Relaxed crystal structures

Ir2Os3ReO12 (P2/m), relaxed in PBEsol:
{"group": "P2/m", "cell": {"a": 13.451, "b": 3.159, "c": 4.487, "beta": 90.42}, "sites": [["Re", "1a", 0, 0, 0], ["Ir", "2n", 0.1693, 0.5, 0.4959], ["Os", "2m", 0.3344, 0, -0.0009], ["Os", "1h", 0.5, 0.5, 0.5], ["O", "2m", 0.1026, 0, 0.2997], ["O", "2m", 0.436, 0, 0.3062], ["O", "2m", 0.7658, 0, 0.3096], ["O", "2n", 0.2721, 0.5, 0.1845], ["O", "2n", 0.6014, 0.5, 0.192], ["O", "2n", 0.9364, 0.5, 0.1931]]}
